Relaxed structures: PtO2 on PbFI

In the stack, the two sheets are strained by up to about 3% to share a cell.

The stack (F14I14O30Pb14Pt15), relaxed in r2SCAN+rVV10:
87
Lattice="9.3416 0 0 1.7123 13.2837 0 0 0 25.2054" pbc="T T F"
I 4.671 0 7.029
I 0.912 1.897 7.028
I 6.495 3.795 7.029
I 2.736 5.692 7.028
I 8.318 7.59 7.028
I 4.559 9.488 7.029
I 10.142 11.385 7.028
Pb 7.462 0.947 8.625
Pb 3.704 2.846 8.624
Pb 9.286 4.744 8.624
Pb 5.527 6.642 8.625
Pb 1.767 8.54 8.624
Pb 7.35 10.436 8.625
Pb 3.592 12.334 8.624
F 0.001 -0.001 10.063
F 2.786 0.949 10.064
F 5.583 1.899 10.062
F 8.374 2.846 10.065
F 1.823 3.796 10.067
F 4.614 4.743 10.064
F 7.409 5.692 10.063
F 0.859 6.64 10.061
F 3.645 7.589 10.065
F 6.44 8.541 10.062
F 9.231 9.489 10.065
F 2.679 10.438 10.066
F 5.469 11.383 10.063
F 8.265 12.333 10.064
Pb 4.671 0 11.505
Pb 0.914 1.895 11.501
Pb 6.495 3.794 11.501
Pb 2.733 5.696 11.501
Pb 8.318 7.589 11.504
Pb 4.56 9.49 11.504
Pb 10.142 11.385 11.503
I 7.446 0.946 13.078
I 3.706 2.831 13.089
I 9.282 4.754 13.095
I 5.54 6.649 13.076
I 1.774 8.536 13.103
I 7.351 10.436 13.105
I 3.59 12.338 13.111
O 4.989 1.045 16.282
O 8.103 1.047 16.303
O 1.869 1.051 16.289
O 3.452 3.713 16.303
O 6.574 3.704 16.283
O 9.689 3.695 16.295
O 1.938 6.356 16.286
O 5.035 6.358 16.307
O 8.155 6.365 16.281
O 3.526 9.016 16.282
O 6.63 9.011 16.292
O 9.739 9.02 16.286
O 1.99 11.674 16.286
O 5.113 11.673 16.279
O 8.227 11.678 16.291
Pt 3.427 0.17 17.248
Pt 9.712 5.485 17.248
Pt 1.959 8.142 17.246
Pt 3.55 10.798 17.245
Pt 0.313 0.169 17.261
Pt 6.54 0.17 17.259
Pt 1.897 2.826 17.265
Pt 5.013 2.827 17.251
Pt 8.126 2.828 17.261
Pt 3.482 5.486 17.274
Pt 6.599 5.484 17.254
Pt 5.072 8.142 17.263
Pt 8.185 8.14 17.258
Pt 6.664 10.797 17.25
Pt 9.776 10.797 17.258
O 0.337 1.948 18.23
O 3.458 1.946 18.222
O 6.562 1.953 18.222
O 1.913 4.609 18.23
O 5.043 4.603 18.228
O 8.155 4.613 18.218
O 3.506 7.274 18.228
O 6.627 7.26 18.228
O 9.745 7.264 18.215
O 1.992 9.919 18.216
O 5.102 9.927 18.218
O 8.214 9.921 18.225
O 3.584 12.574 18.218
O 6.689 12.576 18.218
O 9.806 12.577 18.228
